Relaxed surfaces of BeZnTe2 (P-4m2)

Miller indices refer to the conventional cell with roughly a = 4.1 Å, c = 5.9 Å. A slab's termination, or an adsorbate's site, needn't be the most stable one. Unless it was free, the lattice is the bulk crystal's, which may come from another functional.

A (112) slab (5 Be, 10 Te and 5 Zn atoms), relaxed in r2SCAN+rVV10:
20
Lattice="5.845 0 0 0 8.3029 0 0 0 22.7306" pbc="T T F"
Te 1.567 8.202 6.941
Te 1.331 4.286 7.164
Zn 2.6 2.121 7.676
Be 2.609 6.216 7.747
Zn 0.169 0.039 9.164
Te 4.491 6.189 9.216
Be 0.085 4.187 9.273
Te 4.504 2.187 9.386
Te 1.541 4.121 11.302
Te 1.541 0.141 11.429
Be 3.028 2.131 11.365
Zn 3.011 6.282 11.365
Te 4.504 2.075 13.345
Be 0.085 0.075 13.457
Te 4.491 6.375 13.515
Zn 0.169 4.223 13.567
Be 2.609 6.348 14.983
Zn 2.6 2.14 15.055
Te 1.331 8.279 15.567
Te 1.567 4.363 15.79

A (112) slab with CO added as an adsorbate (10 Be, 1 C, 1 O, 20 Te and 10 Zn atoms), relaxed in r2SCAN+rVV10 with the first 22 atoms held:
42
Lattice="5.845 8.3029 0 -5.845 8.3029 0 0 0 22.7306" pbc="T T F"
Te -4.278 8.202 5.691
Te 1.567 8.202 5.691
Te 1.331 4.286 5.914
Te 1.331 12.589 5.914
Zn -3.245 10.424 6.426
Zn 2.6 10.424 6.426
Be -3.236 6.216 6.497
Be 2.609 6.216 6.497
Zn -5.675 8.342 7.914
Zn 0.169 8.342 7.914
Be 0.085 4.187 8.023
Te -1.354 6.189 7.966
Be 0.085 12.49 8.023
Te -1.354 14.492 7.966
Te -1.341 2.187 8.136
Te -1.341 10.49 8.136
Te 1.541 4.121 10.052
Zn -2.834 6.282 10.115
Zn 3.011 6.282 10.115
Be -2.817 10.434 10.115
Be 3.028 10.434 10.115
Te 1.541 12.423 10.052
Te -4.302 8.446 10.18
Te 1.543 8.446 10.181
Te -1.347 2.071 12.106
Te -1.341 10.377 12.107
Te 4.485 6.379 12.242
Be -5.757 8.367 12.209
Be 0.101 8.375 12.215
Zn 0.173 4.221 12.31
Te -1.345 6.377 12.264
Zn 0.161 12.539 12.308
Be -3.225 6.351 13.73
Zn -3.247 10.446 13.819
Zn 2.587 10.449 13.817
Be 2.827 6.377 14.037
Te -4.507 8.272 14.323
Te 1.316 8.291 14.338
Te 1.528 4.346 14.546
Te 1.557 12.682 14.536
C 3.766 6.461 15.499
O 4.309 6.495 16.488

A (112) slab with CO added as an adsorbate (10 Be, 1 C, 1 O, 20 Te and 10 Zn atoms), relaxed in r2SCAN+rVV10 with the first 22 atoms held:
42
Lattice="5.845 8.3029 0 -5.845 8.3029 0 0 0 22.7306" pbc="T T F"
Te -4.278 8.202 5.691
Te 1.567 8.202 5.691
Te 1.331 4.286 5.914
Te 1.331 12.589 5.914
Zn -3.245 10.424 6.426
Zn 2.6 10.424 6.426
Be -3.236 6.216 6.497
Be 2.609 6.216 6.497
Zn -5.675 8.342 7.914
Zn 0.169 8.342 7.914
Be 0.085 4.187 8.023
Te -1.354 6.189 7.966
Be 0.085 12.49 8.023
Te -1.354 14.492 7.966
Te -1.341 2.187 8.136
Te -1.341 10.49 8.136
Te 1.541 4.121 10.052
Zn -2.834 6.282 10.115
Zn 3.011 6.282 10.115
Be -2.817 10.434 10.115
Be 3.028 10.434 10.115
Te 1.541 12.423 10.052
Te -4.302 8.446 10.18
Te 1.541 8.445 10.18
Te -1.34 2.074 12.099
Te -1.362 10.372 12.09
Be -5.741 8.388 12.215
Be 0.08 8.385 12.204
Zn 0.176 4.216 12.314
Te -1.354 6.372 12.271
Te 4.495 6.384 12.271
Zn 0.148 12.514 12.301
Be -3.24 6.349 13.739
Be 2.614 6.337 13.742
Zn 2.587 10.442 13.794
Zn -3.017 10.412 14.069
Te -4.496 8.288 14.32
Te 1.33 8.271 14.321
Te 1.569 4.351 14.525
Te 1.547 12.664 14.53
C -1.762 10.348 15.783
O -1.256 10.388 16.787

A (112) slab with CO added as an adsorbate (10 Be, 1 C, 1 O, 20 Te and 10 Zn atoms), relaxed in r2SCAN+rVV10 with the first 22 atoms held:
42
Lattice="5.845 8.3029 0 -5.845 8.3029 0 0 0 22.7306" pbc="T T F"
Te -4.278 8.202 5.691
Te 1.567 8.202 5.691
Te 1.331 4.286 5.914
Te 1.331 12.589 5.914
Zn -3.245 10.424 6.426
Zn 2.6 10.424 6.426
Be -3.236 6.216 6.497
Be 2.609 6.216 6.497
Zn -5.675 8.342 7.914
Zn 0.169 8.342 7.914
Be 0.085 4.187 8.023
Te -1.354 6.189 7.966
Be 0.085 12.49 8.023
Te -1.354 14.492 7.966
Te -1.341 2.187 8.136
Te -1.341 10.49 8.136
Te 1.541 4.121 10.052
Zn -2.834 6.282 10.115
Zn 3.011 6.282 10.115
Be -2.817 10.434 10.115
Be 3.028 10.434 10.115
Te 1.541 12.423 10.052
Te -4.304 8.446 10.181
Te 1.54 8.445 10.181
Te -1.341 2.075 12.097
Te -1.345 10.373 12.099
Be -5.753 8.379 12.216
Be 0.089 8.375 12.215
Zn 0.163 4.227 12.313
Te -1.358 6.378 12.27
Zn 0.163 12.521 12.312
Te -1.349 14.68 12.261
Be 2.621 6.347 13.734
Be -3.219 6.348 13.773
Zn -3.254 10.438 13.805
Zn 2.597 10.452 13.802
Te -4.518 8.275 14.331
Te 1.348 8.277 14.322
Te 1.565 4.367 14.534
Te 1.547 12.665 14.536
O -1.646 6.461 16.25
C -0.741 6.404 16.923

A (112) slab (10 Be, 20 Te and 10 Zn atoms), relaxed in r2SCAN+rVV10 with the first 22 atoms held:
40
Lattice="5.845 8.3029 0 -5.845 8.3029 0 0 0 22.7306" pbc="T T F"
Te -4.278 8.202 5.691
Te 1.567 8.202 5.691
Te 1.331 4.286 5.914
Te 1.331 12.589 5.914
Zn -3.245 10.424 6.426
Zn 2.6 10.424 6.426
Be -3.236 6.216 6.497
Be 2.609 6.216 6.497
Zn -5.675 8.342 7.914
Zn 0.169 8.342 7.914
Be 0.085 4.187 8.023
Te -1.354 6.189 7.966
Be 0.085 12.49 8.023
Te -1.354 14.492 7.966
Te -1.341 2.187 8.136
Te -1.341 10.49 8.136
Te 1.541 4.121 10.052
Zn -2.834 6.282 10.115
Zn 3.011 6.282 10.115
Be -2.817 10.434 10.115
Be 3.028 10.434 10.115
Te 1.541 12.423 10.052
Te -4.304 8.445 10.181
Te 1.541 8.445 10.182
Te -1.344 2.072 12.101
Te -1.344 10.376 12.1
Be -5.757 8.376 12.215
Be 0.088 8.378 12.215
Zn 0.163 4.222 12.312
Te -1.353 6.377 12.264
Te 4.49 6.377 12.265
Zn 0.162 12.527 12.313
Be -3.232 6.346 13.737
Be 2.612 6.346 13.738
Zn -3.253 10.442 13.807
Zn 2.59 10.442 13.804
Te -4.512 8.272 14.328
Te 1.333 8.272 14.329
Te 1.558 4.366 14.535
Te 1.558 12.669 14.537

A (112) slab (10 Be, 20 Te and 10 Zn atoms), relaxed in HSE06+D4 with the first 22 atoms held:
40
Lattice="5.845 8.3029 0 -5.845 8.3029 0 0 0 22.7306" pbc="T T F"
Te -4.278 8.202 5.691
Te 1.567 8.202 5.691
Te 1.331 4.286 5.914
Te 1.331 12.589 5.914
Zn -3.245 10.424 6.426
Zn 2.6 10.424 6.426
Be -3.236 6.216 6.497
Be 2.609 6.216 6.497
Zn -5.675 8.342 7.914
Zn 0.169 8.342 7.914
Be 0.085 4.187 8.023
Te -1.354 6.189 7.966
Be 0.085 12.49 8.023
Te -1.354 14.492 7.966
Te -1.341 2.187 8.136
Te -1.341 10.49 8.136
Te 1.541 4.121 10.052
Zn -2.834 6.282 10.115
Zn 3.011 6.282 10.115
Be -2.817 10.434 10.115
Be 3.028 10.434 10.115
Te 1.541 12.423 10.052
Te -4.294 8.461 10.173
Te 1.551 8.461 10.173
Te -1.333 2.076 12.059
Te -1.333 10.379 12.059
Te -1.339 6.413 12.246
Te 4.506 6.413 12.246
Be -5.749 8.399 12.168
Be 0.096 8.399 12.168
Zn 0.151 4.243 12.297
Zn 0.151 12.545 12.297
Be -3.226 6.376 13.68
Be 2.619 6.376 13.68
Zn -3.243 10.462 13.765
Zn 2.602 10.462 13.765
Te -4.512 8.285 14.262
Te 1.333 8.285 14.262
Te 1.587 4.405 14.493
Te 1.587 12.707 14.493

A (112) slab with CO added as an adsorbate (10 Be, 1 C, 1 O, 20 Te and 10 Zn atoms), relaxed in HSE06+D4 with the first 22 atoms held:
42
Lattice="5.845 8.3029 0 -5.845 8.3029 0 0 0 22.7306" pbc="T T F"
Te -4.278 8.202 5.691
Te 1.567 8.202 5.691
Te 1.331 4.286 5.914
Te 1.331 12.589 5.914
Zn -3.245 10.424 6.426
Zn 2.6 10.424 6.426
Be -3.236 6.216 6.497
Be 2.609 6.216 6.497
Zn -5.675 8.342 7.914
Zn 0.169 8.342 7.914
Be 0.085 4.187 8.023
Te -1.354 6.189 7.966
Be 0.085 12.49 8.023
Te -1.354 14.492 7.966
Te -1.341 2.187 8.136
Te -1.341 10.49 8.136
Te 1.541 4.121 10.052
Zn -2.834 6.282 10.115
Zn 3.011 6.282 10.115
Be -2.817 10.434 10.115
Be 3.028 10.434 10.115
Te 1.541 12.423 10.052
Te -4.294 8.462 10.173
Te 1.551 8.461 10.174
Te -1.336 2.073 12.064
Te -1.329 10.381 12.064
Te -1.332 6.408 12.245
Te 4.495 6.413 12.223
Be -5.752 8.385 12.165
Be 0.104 8.394 12.17
Zn 0.162 4.239 12.292
Zn 0.15 12.559 12.29
Be -3.216 6.379 13.679
Zn -3.231 10.461 13.781
Zn 2.599 10.461 13.778
Be 2.83 6.41 13.988
Te -4.508 8.283 14.257
Te 1.315 8.298 14.271
Te 1.563 4.383 14.497
Te 1.59 12.715 14.49
C 3.79 6.521 15.444
O 4.371 6.577 16.401
